Relaxed point defects in Ge4Se3S (Pmn21)

Each is one defect in a periodic cell, named by the atoms that it adds and removes. Nearby atoms may have rearranged, and its site needn't be the most stable one. Unless it was free, the lattice is the bulk crystal's, which may come from another functional.

Sb in place of one S atom (Ge32S7SbSe24, charge -1), relaxed in r2SCAN:
64
Lattice="0 11.4668 0 -11.241 5.7334 0 0 5.7334 11.4569" pbc="T T T"
Ge -2.898 4.128 0.032
Ge -8.536 9.961 0.046
Ge -11.162 12.721 0.041
Ge -8.617 15.673 0.04
Ge -11.127 6.996 0.098
Ge -2.91 9.849 0.06
Ge -5.523 6.997 0.191
Ge -5.518 12.737 0.207
Se -2.794 4.114 2.615
S -5.431 6.928 2.627
Se -2.789 9.809 2.615
Se -8.368 9.907 2.614
Se -11.114 12.705 2.624
S -5.379 12.659 2.647
Se -8.437 15.61 2.634
Se -11.054 7.011 2.691
Ge -0.052 4.349 2.835
Ge -5.673 4.51 2.917
Ge -2.972 7.221 2.924
Ge -8.516 7.323 2.934
Ge -5.547 10.231 2.911
Ge -8.577 12.97 2.94
Ge -2.942 13.002 2.921
Ge -11.182 15.855 3.046
S -11.094 15.736 5.391
Sb -0.03 4.284 5.549
Se -8.479 7.178 5.507
Se -2.892 7.166 5.495
Se -5.425 10.122 5.495
Se -8.529 12.915 5.488
Se -2.862 12.943 5.506
Se -5.657 15.875 5.45
Ge -8.611 15.695 5.69
Ge -5.578 6.96 5.839
Ge -8.52 9.885 5.803
Ge -2.827 9.868 5.753
Ge -11.158 12.839 5.828
Ge -2.858 15.625 5.832
Ge -11.164 18.673 5.789
Ge -5.496 12.719 5.88
Se -2.805 9.913 8.334
S -5.444 12.719 8.323
Se -8.422 15.729 8.319
S -5.509 18.431 8.306
Se -8.419 9.988 8.354
Se -11.139 12.887 8.409
Se -2.778 15.672 8.385
Se -11.148 18.623 8.35
Ge -3.069 7.32 8.585
Ge -5.558 10.307 8.608
Ge -2.996 13.081 8.611
Ge -8.579 13.153 8.612
Ge -5.644 16.02 8.596
Ge -8.598 18.879 8.617
Ge -11.223 10.324 8.694
Ge -11.201 16.029 8.676
S -11.088 16.026 11.072
Se -2.97 7.249 11.18
Se -5.495 10.164 11.195
Se -2.946 12.986 11.199
Se -8.548 13.082 11.193
Se -5.551 15.888 11.2
Se -8.583 18.805 11.185
S -11.078 21.757 11.208
